Relaxed point defects in SiC (P-3m1)

Each is one defect in a periodic cell, named by the atoms that it adds and removes. Nearby atoms may have rearranged, and its site needn't be the most stable one. Unless it was free, the lattice is the bulk crystal's, which may come from another functional.

One Si vacancy (C72Si71, net moment 1.5 μB), relaxed in r2SCAN:
143
Lattice="-9.2348 0 0 4.6174 -7.9976 0 0 0 20.4656" pbc="T T T"
Si -4.617 -7.995 1.197
Si -6.154 -5.333 1.197
Si -3.08 -5.333 1.197
Si 0 -5.331 1.194
Si -4.617 -2.665 1.194
Si -1.539 -2.666 1.194
Si 1.539 -2.666 1.194
Si -6.156 0 1.194
Si -3.079 0 1.194
C -4.617 -6.22 1.839
C -1.538 -6.221 1.829
C 1.538 -6.221 1.829
C -6.157 -3.553 1.829
C -3.078 -3.553 1.829
C 0 -3.554 1.833
C -7.695 -0.889 1.829
C -4.617 -0.889 1.832
C -1.54 -0.889 1.829
Si -4.617 -6.22 3.746
Si -1.539 -6.218 3.727
Si 1.539 -6.218 3.727
Si -6.159 -3.556 3.727
Si -3.076 -3.556 3.727
Si 0 -3.554 3.731
Si -7.698 -0.89 3.727
Si -4.617 -0.889 3.729
Si -1.537 -0.89 3.727
C -3.068 -5.326 4.353
C 0 -5.332 4.362
C 3.068 -5.326 4.353
C -4.617 -2.667 4.359
C -1.54 -2.666 4.362
C 1.54 -2.666 4.362
C -6.158 0.001 4.359
C -3.077 0.001 4.359
C 0 -0.012 4.353
Si -1.543 -7.995 6.25
Si 1.543 -7.995 6.25
Si -4.617 -2.671 6.25
Si -4.617 -7.988 6.266
Si -6.148 -5.337 6.266
Si -3.087 -5.337 6.266
Si 0 -5.333 6.254
Si -7.695 -2.665 6.254
Si -1.54 -2.665 6.254
C -4.617 -6.22 6.729
C -1.538 -6.219 6.887
C 1.538 -6.219 6.887
C -6.158 -3.554 6.887
C -3.077 -3.554 6.887
C 0 -3.554 6.885
C -7.696 -0.89 6.887
C -4.617 -0.889 6.878
C -1.538 -0.89 6.887
Si -1.556 -6.235 8.764
Si 1.556 -6.235 8.764
Si -6.135 -3.562 8.764
Si -3.1 -3.562 8.764
Si 0 -3.554 8.769
Si -7.691 -0.866 8.764
Si -4.617 -0.889 8.76
Si -1.543 -0.866 8.764
C 0 -5.333 9.432
C -7.695 -2.665 9.432
C -4.617 -2.659 9.422
C -1.54 -2.665 9.432
C -6.151 -0.003 9.422
C -3.084 -0.003 9.422
C -2.906 -5.232 9.529
C 2.906 -5.232 9.529
C 0 -0.199 9.529
C -4.617 -7.988 11.007
C -6.148 -5.336 11.007
C -3.086 -5.336 11.007
C 0 -5.337 11.027
C -7.691 -2.663 11.027
C -4.617 -2.661 11.037
C -1.544 -2.663 11.027
C -6.152 -0.003 11.037
C -3.083 -0.003 11.037
Si -3.069 -7.114 11.681
Si 0 -7.113 11.694
Si 3.069 -7.114 11.681
Si -4.617 -4.432 11.681
Si -1.526 -4.435 11.704
Si 1.526 -4.435 11.704
Si -6.153 -1.775 11.694
Si -3.082 -1.775 11.694
Si 0 -1.793 11.704
C -3.078 -7.109 13.571
C 0 -7.108 13.581
C 3.078 -7.109 13.571
C -4.617 -4.443 13.571
C -1.535 -4.441 13.584
C 1.535 -4.441 13.584
C -6.157 -1.778 13.581
C -3.078 -1.778 13.581
C 0 -1.781 13.584
Si -4.617 -7.995 14.212
Si -6.155 -5.333 14.212
Si -3.08 -5.333 14.212
Si 0 -5.333 14.223
Si -7.694 -2.665 14.223
Si -4.617 -2.666 14.216
Si -1.541 -2.665 14.223
Si -6.157 0 14.216
Si -3.078 0 14.216
C -3.079 -5.332 16.101
C 0 -5.332 16.108
C 3.079 -5.332 16.101
C -4.617 -2.666 16.105
C -1.54 -2.666 16.108
C 1.54 -2.666 16.108
C -6.157 0 16.105
C -3.078 0 16.105
C 0 0 16.101
Si -3.079 -7.109 16.742
Si 0 -7.11 16.743
Si 3.079 -7.109 16.742
Si -4.617 -4.443 16.742
Si -1.54 -4.444 16.743
Si 1.54 -4.444 16.743
Si -6.156 -1.777 16.743
Si -3.079 -1.777 16.743
Si 0 -1.776 16.743
C -3.078 -7.109 18.633
C 0 -7.109 18.634
C 3.078 -7.109 18.633
C -4.617 -4.443 18.633
C -1.54 -4.444 18.634
C 1.54 -4.444 18.634
C -6.156 -1.777 18.634
C -3.078 -1.777 18.634
C 0 -1.776 18.634
Si 4.617 -7.997 19.279
Si -3.079 -5.332 19.279
Si 0 -5.331 19.277
Si 3.079 -5.332 19.279
Si -4.617 -2.666 19.278
Si -1.539 -2.666 19.277
Si 1.539 -2.666 19.277
Si -6.157 0 19.278
Si -3.078 0 19.278
